Relaxed structures: P4/nmm PrSF(001) on Fm-3m CaS(100)

1 cell of PrSF(001) on 1 of CaS(100), with [010] along [011]; the film is strained by +1.2% and +1.2% in the plane and −1.2% along its normal. The learned potential PET-MAD placed the film on the substrate, for up to three pairs of terminations. DFT then relaxed up to 6 Å on each side of the interface, with the rest of the substrate held and the rest of the film rigid, and the same atoms of each slab alone.

The interface (7 Ca, 6 F, 6 Pr and 13 S atoms), relaxed in r2SCAN+rVV10:
32
Lattice="4.0193 0 0 0 4.0193 0 0 0 51.84" pbc="T T F"
S 2.013 2.008 6.723
Ca 0.003 4.017 6.804
Ca 2.012 2.009 9.563
S 0.001 4.019 9.598
Ca 0 0 12.42
S 2.01 2.01 12.42
S 0 0 15.263
Ca 2.01 2.01 15.263
Ca 0 0 18.105
S 2.01 2.01 18.105
S 0 0.001 20.925
Ca 2.01 2.011 20.969
Ca 0.001 0.003 23.727
S 2.01 2.013 23.871
S 0.001 0.005 26.41
Pr 2.011 2.015 27.128
F 2.01 0.006 28.714
F 0.001 2.018 28.714
Pr 0 0.009 30.277
S 2.009 2.019 31.101
S 0 0.009 33.175
Pr 2.01 2.019 33.998
F 2.01 0.009 35.562
F 0 2.018 35.559
Pr 0 0.009 37.123
S 2.009 2.019 37.946
S 0 0.009 40.019
Pr 2.008 2.016 40.862
F 2.014 0.008 42.471
F 0.002 2.014 42.47
Pr 0 0.007 44.097
S 2.009 2.022 45

The strained slab of P4/nmm PrSF(001) alone (6 F, 6 Pr and 6 S atoms), relaxed in r2SCAN+rVV10:
18
Lattice="4.0193 0 0 0 4.0193 0 0 0 32" pbc="T T F"
S 4.015 0.016 6.676
Pr 2.006 2.026 7.585
F 2.006 0.016 9.154
F 4.015 2.027 9.154
Pr 4.016 0.018 10.711
S 2.006 2.028 11.54
S 4.016 0.018 13.614
Pr 2.006 2.028 14.437
F 2.006 0.018 16.001
F 4.016 2.027 15.998
Pr 4.016 0.018 17.562
S 2.006 2.028 18.385
S 4.016 0.018 20.459
Pr 2.005 2.026 21.301
F 2.01 0.017 22.91
F 4.018 2.023 22.909
Pr 4.016 0.016 24.536
S 2.006 2.031 25.439
